Relaxed structures: F-43m GaSb(100) on Pnma Sb2Se3(100)

8 cells of GaSb(100) on 3 of Sb2Se3(100), with [001] along [001]; the film is strained by −2.0% and −4.8% in the plane and +3.4% along its normal. The learned potential PET-MAD placed the film on the substrate, for up to three pairs of terminations. DFT then relaxed up to 6 Å on each side of the interface, with the rest of the substrate held and the rest of the film rigid, and the same atoms of each slab alone.

The interface (64 Ga, 112 Sb and 72 Se atoms), relaxed in r2SCAN+rVV10:
248
Lattice="0 11.6356 0 -11.9745 0 0 0 0 61.44" pbc="T T F"
Se -10.981 2.22 6.686
Se -6.989 2.22 6.686
Se -2.998 2.22 6.686
Se -8.986 5.281 7.503
Se -4.995 5.281 7.503
Se -1.004 5.281 7.503
Sb -8.989 0.526 7.558
Sb -4.997 0.526 7.558
Sb -1.006 0.526 7.558
Sb -10.982 4.043 8.748
Sb -6.991 4.043 8.748
Sb -2.999 4.043 8.748
Se -10.977 10.084 8.682
Se -6.986 10.084 8.682
Se -2.994 10.084 8.682
Sb -8.986 7.879 9.665
Sb -4.995 7.879 9.665
Sb -1.004 7.879 9.665
Se -8.983 1.492 9.936
Se -4.991 1.492 9.936
Se -1 1.492 9.936
Se -10.981 6.416 10.767
Se -6.989 6.416 10.767
Se -2.998 6.416 10.767
Sb -10.982 11.212 11.011
Sb -6.99 11.212 11.011
Sb -2.999 11.212 11.011
Se -8.981 9.385 11.836
Se -4.989 9.385 11.836
Se -0.998 9.385 11.836
Se -10.977 3.567 12.79
Se -6.985 3.567 12.79
Se -2.994 3.567 12.79
Sb -8.981 5.378 13.569
Sb -4.989 5.378 13.569
Sb -0.998 5.378 13.569
Se -8.981 0.633 13.781
Se -4.989 0.633 13.781
Se -0.998 0.633 13.781
Se -10.977 7.304 14.671
Se -6.985 7.304 14.671
Se -2.994 7.304 14.671
Sb -10.977 1.996 14.951
Sb -6.985 1.996 14.951
Sb -2.994 1.996 14.951
Sb -8.981 9.64 15.671
Sb -4.989 9.64 15.671
Sb -0.998 9.64 15.671
Se -8.981 4.331 15.951
Se -4.989 4.331 15.951
Se -0.998 4.331 15.951
Se -10.977 11.002 16.841
Se -6.985 11.002 16.841
Se -2.994 11.002 16.841
Sb -10.977 6.258 17.053
Sb -6.985 6.258 17.053
Sb -2.994 6.258 17.053
Se -8.981 8.068 17.832
Se -4.989 8.068 17.832
Se -0.998 8.068 17.832
Se -10.977 2.251 18.787
Se -6.985 2.251 18.787
Se -2.994 2.251 18.787
Sb -8.981 0.44 19.566
Sb -4.989 0.44 19.566
Sb -0.998 0.44 19.566
Se -8.981 5.184 19.778
Se -4.989 5.184 19.778
Se -0.998 5.184 19.778
Se -10.977 10.149 20.667
Se -6.985 10.149 20.667
Se -2.994 10.149 20.667
Sb -10.977 3.822 20.948
Sb -6.985 3.822 20.948
Sb -2.994 3.822 20.948
Sb -8.981 7.814 21.667
Sb -4.989 7.814 21.667
Sb -0.998 7.814 21.667
Se -8.981 1.487 21.948
Se -4.989 1.487 21.948
Se -0.998 1.487 21.948
Se -10.977 6.451 22.837
Se -6.985 6.451 22.837
Se -2.994 6.451 22.837
Sb -10.977 11.196 23.049
Sb -6.985 11.196 23.049
Sb -2.994 11.196 23.049
Se -8.981 9.385 23.828
Se -4.989 9.385 23.828
Se -0.998 9.385 23.828
Se -6.97 3.576 24.676
Se -2.863 3.614 24.84
Se -10.915 3.546 24.886
Sb -8.931 5.36 25.508
Sb -4.927 5.612 25.649
Sb -0.863 5.303 25.689
Se -9.024 0.611 25.799
Se -0.951 0.633 25.837
Se -4.866 0.624 25.873
Se -6.914 7.407 26.426
Se -10.812 7.242 26.724
Sb -6.724 2.243 26.889
Se -3.169 7.255 26.934
Sb -2.969 2.094 26.95
Sb -11.007 1.906 27.094
Sb -5.016 8.981 27.42
Sb -0.94 9.741 27.595
Sb -8.754 10.247 27.592
Se -4.99 4.164 27.901
Se -8.847 4.296 27.934
Se -1.002 4.262 28.065
Se -10.917 10.971 28.788
Sb -11.029 6.083 29.062
Sb -7.13 5.976 29.178
Se -7.513 0.089 29.335
Se -2.486 10.967 29.338
Se -0.924 7.898 29.577
Se -5.33 8.367 29.936
Se -8.995 7.833 30.015
Sb -3.382 6.088 30.828
Ga -6.589 10.161 30.885
Ga -7.472 4.173 31.239
Ga -1.264 9.801 31.151
Ga -1.617 4.346 31.819
Sb -8.767 2.123 32.268
Sb -11.357 11.303 32.258
Sb -2.727 1.994 32.412
Sb -11.282 5.396 32.404
Sb -8.208 8.556 32.436
Sb -5.368 5.044 32.595
Sb -5.133 11.553 32.556
Sb -2.62 8.135 32.678
Ga -6.953 6.695 33.934
Ga -10.108 9.75 33.939
Ga -0.97 0.81 33.995
Ga -7.051 1.049 33.963
Ga -9.975 3.73 33.977
Ga -0.898 6.712 34.052
Ga -4.138 9.709 34.12
Ga -3.867 3.598 34.174
Sb -11.504 2.334 35.602
Sb -8.489 5.244 35.56
Sb -2.455 5.264 35.624
Sb -5.551 8.142 35.632
Sb -11.426 8.203 35.62
Sb -8.457 11.081 35.555
Sb -2.476 11.053 35.637
Sb -5.534 2.319 35.682
Ga -9.98 0.888 37.183
Ga -3.993 0.888 37.183
Ga -6.986 3.797 37.183
Ga -0.999 3.797 37.183
Ga -9.98 6.706 37.183
Ga -3.993 6.706 37.183
Ga -6.986 9.615 37.183
Ga -0.999 9.615 37.183
Sb -8.483 2.343 38.761
Sb -2.496 2.343 38.761
Sb -11.477 5.252 38.761
Sb -5.489 5.252 38.761
Sb -8.483 8.161 38.761
Sb -2.496 8.161 38.761
Sb -11.477 11.069 38.761
Sb -5.489 11.069 38.761
Ga -6.986 0.888 40.34
Ga -0.999 0.888 40.34
Ga -9.98 3.797 40.34
Ga -3.993 3.797 40.34
Ga -6.986 6.706 40.34
Ga -0.999 6.706 40.34
Ga -9.98 9.615 40.34
Ga -3.993 9.615 40.34
Sb -11.477 2.343 41.919
Sb -5.489 2.343 41.919
Sb -8.483 5.252 41.919
Sb -2.496 5.252 41.919
Sb -11.477 8.161 41.919
Sb -5.489 8.161 41.919
Sb -8.483 11.069 41.919
Sb -2.496 11.069 41.919
Ga -9.98 0.888 43.497
Ga -3.993 0.888 43.497
Ga -6.986 3.797 43.497
Ga -0.999 3.797 43.497
Ga -9.98 6.706 43.497
Ga -3.993 6.706 43.497
Ga -6.986 9.615 43.497
Ga -0.999 9.615 43.497
Sb -8.483 2.343 45.076
Sb -2.496 2.343 45.076
Sb -11.477 5.252 45.076
Sb -5.489 5.252 45.076
Sb -8.483 8.161 45.076
Sb -2.496 8.161 45.076
Sb -11.477 11.069 45.076
Sb -5.489 11.069 45.076
Ga -6.986 0.888 46.654
Ga -0.999 0.888 46.654
Ga -9.98 3.797 46.654
Ga -3.993 3.797 46.654
Ga -6.986 6.706 46.654
Ga -0.999 6.706 46.654
Ga -9.98 9.615 46.654
Ga -3.993 9.615 46.654
Sb -11.477 2.343 48.233
Sb -5.489 2.343 48.233
Sb -8.483 5.252 48.233
Sb -2.496 5.252 48.233
Sb -11.477 8.161 48.233
Sb -5.489 8.161 48.233
Sb -8.483 11.069 48.233
Sb -2.496 11.069 48.233
Ga -9.98 0.888 49.812
Ga -3.993 0.888 49.812
Ga -6.986 3.797 49.812
Ga -0.999 3.797 49.812
Ga -9.98 6.706 49.812
Ga -3.993 6.706 49.812
Ga -6.986 9.615 49.812
Ga -0.999 9.615 49.812
Sb -8.495 2.334 51.377
Sb -2.508 2.334 51.377
Sb -11.473 5.269 51.379
Sb -5.485 5.269 51.379
Sb -8.495 8.152 51.377
Sb -2.508 8.152 51.377
Sb -11.473 11.086 51.379
Sb -5.485 11.086 51.379
Ga -6.992 0.89 53.006
Ga -1.005 0.89 53.006
Ga -9.983 3.798 52.996
Ga -3.996 3.798 52.996
Ga -6.992 6.708 53.006
Ga -1.005 6.708 53.006
Ga -9.983 9.616 52.996
Ga -3.996 9.616 52.996
Sb -11.745 2.619 54.644
Sb -5.757 2.619 54.644
Sb -8.22 4.976 54.646
Sb -2.233 4.976 54.646
Sb -11.745 8.437 54.644
Sb -5.757 8.437 54.644
Sb -8.22 10.794 54.646
Sb -2.233 10.794 54.646
Ga -9.984 0.887 54.785
Ga -3.997 0.887 54.785
Ga -9.984 6.705 54.785
Ga -3.997 6.705 54.785

The strained slab of F-43m GaSb(100) alone (64 Ga and 64 Sb atoms), relaxed in r2SCAN+rVV10:
128
Lattice="0 11.6356 0 -11.9745 0 0 0 0 35.84" pbc="T T F"
Ga -6.978 3.811 6.68
Ga -0.99 3.811 6.681
Ga -6.977 9.629 6.683
Ga -0.991 9.629 6.683
Sb -8.746 2.075 6.777
Sb -2.758 2.075 6.777
Sb -11.197 5.547 6.777
Sb -5.21 5.546 6.776
Sb -8.745 7.893 6.776
Sb -2.759 7.893 6.777
Sb -11.197 11.364 6.776
Sb -5.209 11.365 6.777
Ga -9.973 3.809 8.444
Ga -3.986 3.809 8.443
Ga -9.973 9.627 8.443
Ga -3.986 9.627 8.444
Ga -6.979 0.9 8.452
Ga -0.992 0.9 8.451
Ga -6.979 6.718 8.452
Ga -0.993 6.717 8.452
Sb -11.476 2.364 10.047
Sb -5.489 2.363 10.047
Sb -8.471 5.254 10.047
Sb -2.484 5.253 10.047
Sb -11.476 8.181 10.047
Sb -5.489 8.181 10.047
Sb -8.471 11.071 10.047
Sb -2.484 11.072 10.047
Ga -9.975 0.898 11.616
Ga -3.988 0.898 11.616
Ga -6.981 3.807 11.616
Ga -0.994 3.807 11.616
Ga -9.975 6.716 11.616
Ga -3.988 6.716 11.616
Ga -6.981 9.625 11.616
Ga -0.994 9.625 11.616
Sb -8.478 2.352 13.194
Sb -2.491 2.352 13.194
Sb -11.472 5.261 13.194
Sb -5.485 5.261 13.194
Sb -8.478 8.17 13.194
Sb -2.491 8.17 13.194
Sb -11.472 11.079 13.194
Sb -5.485 11.079 13.194
Ga -6.981 0.898 14.773
Ga -0.994 0.898 14.773
Ga -9.975 3.807 14.773
Ga -3.988 3.807 14.773
Ga -6.981 6.716 14.773
Ga -0.994 6.716 14.773
Ga -9.975 9.625 14.773
Ga -3.988 9.625 14.773
Sb -11.472 2.352 16.352
Sb -5.485 2.352 16.352
Sb -8.478 5.261 16.352
Sb -2.491 5.261 16.352
Sb -11.472 8.17 16.352
Sb -5.485 8.17 16.352
Sb -8.478 11.079 16.352
Sb -2.491 11.079 16.352
Ga -9.975 0.898 17.93
Ga -3.988 0.898 17.93
Ga -6.981 3.807 17.93
Ga -0.994 3.807 17.93
Ga -9.975 6.716 17.93
Ga -3.988 6.716 17.93
Ga -6.981 9.625 17.93
Ga -0.994 9.625 17.93
Sb -8.478 2.352 19.509
Sb -2.491 2.352 19.509
Sb -11.472 5.261 19.509
Sb -5.485 5.261 19.509
Sb -8.478 8.17 19.509
Sb -2.491 8.17 19.509
Sb -11.472 11.079 19.509
Sb -5.485 11.079 19.509
Ga -6.981 0.898 21.087
Ga -0.994 0.898 21.087
Ga -9.975 3.807 21.087
Ga -3.988 3.807 21.087
Ga -6.981 6.716 21.087
Ga -0.994 6.716 21.087
Ga -9.975 9.625 21.087
Ga -3.988 9.625 21.087
Sb -11.472 2.352 22.666
Sb -5.485 2.352 22.666
Sb -8.478 5.261 22.666
Sb -2.491 5.261 22.666
Sb -11.472 8.17 22.666
Sb -5.485 8.17 22.666
Sb -8.478 11.079 22.666
Sb -2.491 11.079 22.666
Ga -9.975 0.898 24.245
Ga -3.988 0.898 24.245
Ga -6.981 3.807 24.245
Ga -0.994 3.807 24.245
Ga -9.975 6.716 24.245
Ga -3.988 6.716 24.245
Ga -6.981 9.625 24.245
Ga -0.994 9.625 24.245
Sb -8.49 2.344 25.81
Sb -2.503 2.344 25.81
Sb -11.468 5.278 25.812
Sb -5.481 5.278 25.812
Sb -8.49 8.162 25.81
Sb -2.503 8.162 25.81
Sb -11.468 11.096 25.812
Sb -5.481 11.096 25.812
Ga -6.988 0.9 27.439
Ga -1 0.9 27.439
Ga -9.978 3.808 27.43
Ga -3.991 3.808 27.43
Ga -6.988 6.718 27.439
Ga -1 6.718 27.439
Ga -9.978 9.626 27.43
Ga -3.991 9.626 27.43
Sb -11.74 2.628 29.077
Sb -5.752 2.628 29.077
Sb -8.216 4.986 29.079
Sb -2.228 4.986 29.079
Sb -11.74 8.446 29.077
Sb -5.752 8.446 29.077
Sb -8.216 10.803 29.079
Sb -2.228 10.803 29.079
Ga -9.979 0.897 29.218
Ga -3.992 0.897 29.218
Ga -9.979 6.715 29.218
Ga -3.992 6.715 29.218

The interface (64 Ga, 112 Sb and 72 Se atoms), relaxed in r2SCAN+rVV10:
248
Lattice="0 11.6356 0 -11.9745 0 0 0 0 64" pbc="T T F"
Se -10.981 2.22 6.901
Se -6.989 2.22 6.901
Se -2.998 2.22 6.901
Se -8.986 5.281 7.718
Se -4.995 5.281 7.718
Se -1.004 5.281 7.718
Sb -8.989 0.526 7.773
Sb -4.997 0.526 7.773
Sb -1.006 0.526 7.773
Se -10.977 10.084 8.897
Se -6.986 10.084 8.897
Se -2.994 10.084 8.897
Sb -10.982 4.043 8.963
Sb -6.991 4.043 8.963
Sb -2.999 4.043 8.963
Sb -8.986 7.879 9.88
Sb -4.995 7.879 9.88
Sb -1.004 7.879 9.88
Se -8.983 1.492 10.151
Se -4.991 1.492 10.151
Se -1 1.492 10.151
Se -10.981 6.416 10.982
Se -6.989 6.416 10.982
Se -2.998 6.416 10.982
Sb -10.982 11.212 11.226
Sb -6.99 11.212 11.226
Sb -2.999 11.212 11.226
Se -8.981 9.385 12.05
Se -4.989 9.385 12.05
Se -0.998 9.385 12.05
Se -10.977 3.567 13.005
Se -6.985 3.567 13.005
Se -2.994 3.567 13.005
Sb -8.981 5.378 13.784
Sb -4.989 5.378 13.784
Sb -0.998 5.378 13.784
Se -8.981 0.633 13.996
Se -4.989 0.633 13.996
Se -0.998 0.633 13.996
Se -10.977 7.304 14.886
Se -6.985 7.304 14.886
Se -2.994 7.304 14.886
Sb -10.977 1.996 15.166
Sb -6.985 1.996 15.166
Sb -2.994 1.996 15.166
Sb -8.981 9.64 15.886
Sb -4.989 9.64 15.886
Sb -0.998 9.64 15.886
Se -8.981 4.331 16.166
Se -4.989 4.331 16.166
Se -0.998 4.331 16.166
Se -10.977 11.002 17.056
Se -6.985 11.002 17.056
Se -2.994 11.002 17.056
Sb -10.977 6.258 17.268
Sb -6.985 6.258 17.268
Sb -2.994 6.258 17.268
Se -8.981 8.068 18.047
Se -4.989 8.068 18.047
Se -0.998 8.068 18.047
Se -10.977 2.251 19.002
Se -6.985 2.251 19.002
Se -2.994 2.251 19.002
Sb -8.981 0.44 19.781
Sb -4.989 0.44 19.781
Sb -0.998 0.44 19.781
Se -8.981 5.184 19.993
Se -4.989 5.184 19.993
Se -0.998 5.184 19.993
Se -10.977 10.149 20.882
Se -6.985 10.149 20.882
Se -2.994 10.149 20.882
Sb -10.977 3.822 21.163
Sb -6.985 3.822 21.163
Sb -2.994 3.822 21.163
Sb -8.981 7.814 21.882
Sb -4.989 7.814 21.882
Sb -0.998 7.814 21.882
Se -8.981 1.487 22.163
Se -4.989 1.487 22.163
Se -0.998 1.487 22.163
Se -10.977 6.451 23.052
Se -6.985 6.451 23.052
Se -2.994 6.451 23.052
Sb -10.977 11.196 23.264
Sb -6.985 11.196 23.264
Sb -2.994 11.196 23.264
Se -8.981 9.385 24.044
Se -4.989 9.385 24.044
Se -0.998 9.385 24.044
Se -3.038 3.485 24.95
Se -11.009 3.552 25.056
Se -7.088 3.862 25.189
Sb -1.084 5.128 25.558
Sb -8.817 5.835 26.046
Sb -5.071 5.866 25.978
Se -1.018 0.467 26.15
Se -8.996 0.644 26.165
Se -5.134 0.639 26.164
Se -6.921 7.483 26.801
Sb -3.046 1.99 27.11
Sb -11.062 1.958 27.161
Sb -7.037 2.188 27.223
Se -3.132 7.521 27.177
Se -10.238 8.102 27.697
Se -1.095 4.383 28.091
Se -5.056 4.424 28.275
Sb -0.652 9.552 28.257
Se -8.962 4.542 28.358
Sb -8.84 10.086 28.561
Sb -2.998 5.91 29.183
Sb -5.045 9.804 29.175
Se -2.743 11.095 29.281
Se -11.008 11.262 29.458
Sb -7.213 5.994 29.767
Sb -11.247 6.133 29.986
Se -6.016 0.314 30.348
Se -0.942 8.144 30.581
Se -4.942 8.117 31.186
Se -9.271 7.223 31.337
Sb -1.024 4.162 31.436
Sb -7.534 3.708 31.511
Sb -8.027 10.733 31.488
Sb -1.7 0.242 31.676
Ga -0.628 9.621 32.789
Ga -3.854 0.947 32.946
Ga -6.281 9.231 32.93
Ga -9.499 0.935 32.991
Ga -5.539 2.795 33.008
Ga -11.456 2.636 33.081
Ga -8.589 5.588 33.074
Ga -2.341 5.583 33.221
Sb -10.501 10.45 34.32
Sb -1.512 7.717 34.441
Sb -1.499 1.634 34.532
Sb -10.509 4.627 34.55
Sb -4.421 4.648 34.491
Sb -7.436 7.472 34.502
Sb -4.604 10.562 34.468
Sb -7.497 1.789 34.553
Ga -8.992 8.996 36.01
Ga -11.928 0.201 36.067
Ga -6.049 0.296 36.115
Ga -8.987 3.248 36.12
Ga -2.945 3.19 36.086
Ga -5.925 6.101 36.1
Ga -0.026 6.18 36.055
Ga -3.074 9.081 36.055
Sb -10.472 1.744 37.651
Sb -4.485 1.744 37.651
Sb -7.478 4.653 37.651
Sb -1.491 4.653 37.651
Sb -10.472 7.562 37.651
Sb -4.485 7.562 37.651
Sb -7.478 10.471 37.651
Sb -1.491 10.471 37.651
Ga -8.975 0.29 39.229
Ga -2.988 0.29 39.229
Ga -11.969 3.199 39.229
Ga -5.981 3.199 39.229
Ga -8.975 6.108 39.229
Ga -2.988 6.108 39.229
Ga -11.969 9.017 39.229
Ga -5.981 9.017 39.229
Sb -7.478 1.744 40.808
Sb -1.491 1.744 40.808
Sb -10.472 4.653 40.808
Sb -4.485 4.653 40.808
Sb -7.478 7.562 40.808
Sb -1.491 7.562 40.808
Sb -10.472 10.471 40.808
Sb -4.485 10.471 40.808
Ga -11.969 0.29 42.386
Ga -5.981 0.29 42.386
Ga -8.975 3.199 42.386
Ga -2.988 3.199 42.386
Ga -11.969 6.108 42.386
Ga -5.981 6.108 42.386
Ga -8.975 9.017 42.386
Ga -2.988 9.017 42.386
Sb -10.472 1.744 43.965
Sb -4.485 1.744 43.965
Sb -7.478 4.653 43.965
Sb -1.491 4.653 43.965
Sb -10.472 7.562 43.965
Sb -4.485 7.562 43.965
Sb -7.478 10.471 43.965
Sb -1.491 10.471 43.965
Ga -8.975 0.29 45.543
Ga -2.988 0.29 45.543
Ga -11.969 3.199 45.543
Ga -5.981 3.199 45.543
Ga -8.975 6.108 45.543
Ga -2.988 6.108 45.543
Ga -11.969 9.017 45.543
Ga -5.981 9.017 45.543
Sb -7.478 1.744 47.122
Sb -1.491 1.744 47.122
Sb -10.472 4.653 47.122
Sb -4.485 4.653 47.122
Sb -7.478 7.562 47.122
Sb -1.491 7.562 47.122
Sb -10.472 10.471 47.122
Sb -4.485 10.471 47.122
Ga -11.969 0.29 48.701
Ga -5.981 0.29 48.701
Ga -8.975 3.199 48.701
Ga -2.988 3.199 48.701
Ga -11.969 6.108 48.701
Ga -5.981 6.108 48.701
Ga -8.975 9.017 48.701
Ga -2.988 9.017 48.701
Sb -10.472 1.744 50.279
Sb -4.485 1.744 50.279
Sb -7.478 4.653 50.279
Sb -1.491 4.653 50.279
Sb -10.472 7.562 50.279
Sb -4.485 7.562 50.279
Sb -7.478 10.471 50.279
Sb -1.491 10.471 50.279
Ga -8.946 0.283 51.866
Ga -2.958 0.283 51.866
Ga -6.004 3.209 51.868
Ga -0.017 3.209 51.868
Ga -8.946 6.101 51.866
Ga -2.958 6.101 51.866
Ga -6.004 9.027 51.868
Ga -0.017 9.027 51.868
Sb -7.479 1.747 53.493
Sb -1.491 1.747 53.493
Sb -10.472 4.662 53.45
Sb -4.485 4.662 53.45
Sb -7.479 7.564 53.493
Sb -1.491 7.564 53.493
Sb -10.472 10.479 53.45
Sb -4.485 10.479 53.45
Ga -11.593 0.654 54.977
Ga -5.606 0.654 54.977
Ga -9.367 2.826 54.966
Ga -3.38 2.826 54.966
Ga -11.593 6.472 54.977
Ga -5.606 6.472 54.977
Ga -9.367 8.643 54.966
Ga -3.38 8.643 54.966
Sb -10.493 1.766 56.986
Sb -4.506 1.766 56.986
Sb -10.493 7.584 56.986
Sb -4.506 7.584 56.986

The strained slab of F-43m GaSb(100) alone (64 Ga and 64 Sb atoms), relaxed in r2SCAN+rVV10:
128
Lattice="0 11.6356 0 -11.9745 0 0 0 0 40.32" pbc="T T F"
Sb -7.572 4.659 7.157
Sb -1.584 4.659 7.156
Sb -7.571 10.478 7.157
Sb -1.583 10.481 7.157
Ga -6.393 3.637 9.164
Ga -0.405 3.636 9.163
Ga -8.617 5.811 9.167
Ga -2.629 5.811 9.166
Ga -6.393 9.454 9.164
Ga -0.406 9.455 9.164
Ga -8.617 11.63 9.166
Ga -2.631 11.631 9.167
Sb -4.519 4.729 10.65
Sb -10.506 10.547 10.65
Sb -7.502 1.81 10.695
Sb -1.514 1.81 10.696
Sb -10.506 4.729 10.65
Sb -7.502 7.627 10.696
Sb -1.515 7.628 10.695
Sb -4.519 10.546 10.651
Ga -6.003 0.352 12.271
Ga -0.016 0.351 12.271
Ga -9.032 3.257 12.262
Ga -3.045 3.257 12.262
Ga -6.002 6.169 12.272
Ga -0.016 6.17 12.271
Ga -9.032 9.075 12.261
Ga -3.045 9.075 12.262
Sb -10.51 1.804 13.844
Sb -4.523 1.804 13.844
Sb -7.517 4.713 13.844
Sb -1.53 4.713 13.844
Sb -10.51 7.622 13.844
Sb -4.523 7.622 13.844
Sb -7.517 10.531 13.844
Sb -1.53 10.531 13.844
Ga -9.014 0.35 15.422
Ga -3.026 0.35 15.422
Ga -6.02 3.259 15.422
Ga -0.033 3.259 15.422
Ga -9.014 6.168 15.422
Ga -3.026 6.168 15.422
Ga -6.02 9.077 15.422
Ga -0.033 9.077 15.422
Sb -7.517 1.804 17.001
Sb -1.53 1.804 17.001
Sb -10.51 4.713 17.001
Sb -4.523 4.713 17.001
Sb -7.517 7.622 17.001
Sb -1.53 7.622 17.001
Sb -10.51 10.531 17.001
Sb -4.523 10.531 17.001
Ga -6.02 0.35 18.579
Ga -0.033 0.35 18.579
Ga -9.014 3.259 18.579
Ga -3.026 3.259 18.579
Ga -6.02 6.168 18.579
Ga -0.033 6.168 18.579
Ga -9.014 9.077 18.579
Ga -3.026 9.077 18.579
Sb -10.51 1.804 20.158
Sb -4.523 1.804 20.158
Sb -7.517 4.713 20.158
Sb -1.53 4.713 20.158
Sb -10.51 7.622 20.158
Sb -4.523 7.622 20.158
Sb -7.517 10.531 20.158
Sb -1.53 10.531 20.158
Ga -9.014 0.35 21.736
Ga -3.026 0.35 21.736
Ga -6.02 3.259 21.736
Ga -0.033 3.259 21.736
Ga -9.014 6.168 21.736
Ga -3.026 6.168 21.736
Ga -6.02 9.077 21.736
Ga -0.033 9.077 21.736
Sb -7.517 1.804 23.315
Sb -1.53 1.804 23.315
Sb -10.51 4.713 23.315
Sb -4.523 4.713 23.315
Sb -7.517 7.622 23.315
Sb -1.53 7.622 23.315
Sb -10.51 10.531 23.315
Sb -4.523 10.531 23.315
Ga -6.02 0.35 24.894
Ga -0.033 0.35 24.894
Ga -9.014 3.259 24.894
Ga -3.026 3.259 24.894
Ga -6.02 6.168 24.894
Ga -0.033 6.168 24.894
Ga -9.014 9.077 24.894
Ga -3.026 9.077 24.894
Sb -10.51 1.804 26.472
Sb -4.523 1.804 26.472
Sb -7.517 4.713 26.472
Sb -1.53 4.713 26.472
Sb -10.51 7.622 26.472
Sb -4.523 7.622 26.472
Sb -7.517 10.531 26.472
Sb -1.53 10.531 26.472
Ga -8.984 0.343 28.059
Ga -2.997 0.343 28.059
Ga -6.042 3.269 28.061
Ga -0.055 3.269 28.061
Ga -8.984 6.161 28.059
Ga -2.997 6.161 28.059
Ga -6.042 9.087 28.061
Ga -0.055 9.087 28.061
Sb -10.511 4.722 29.643
Sb -4.524 4.722 29.643
Sb -10.511 10.54 29.643
Sb -4.524 10.54 29.643
Sb -7.517 1.807 29.686
Sb -1.53 1.807 29.686
Sb -7.517 7.625 29.686
Sb -1.53 7.625 29.686
Ga -11.631 0.715 31.171
Ga -5.644 0.715 31.171
Ga -9.406 2.886 31.159
Ga -3.419 2.886 31.159
Ga -11.631 6.532 31.171
Ga -5.644 6.532 31.171
Ga -9.406 8.704 31.159
Ga -3.419 8.704 31.159
Sb -10.532 1.826 33.178
Sb -4.545 1.826 33.178
Sb -10.532 7.644 33.178
Sb -4.545 7.644 33.178
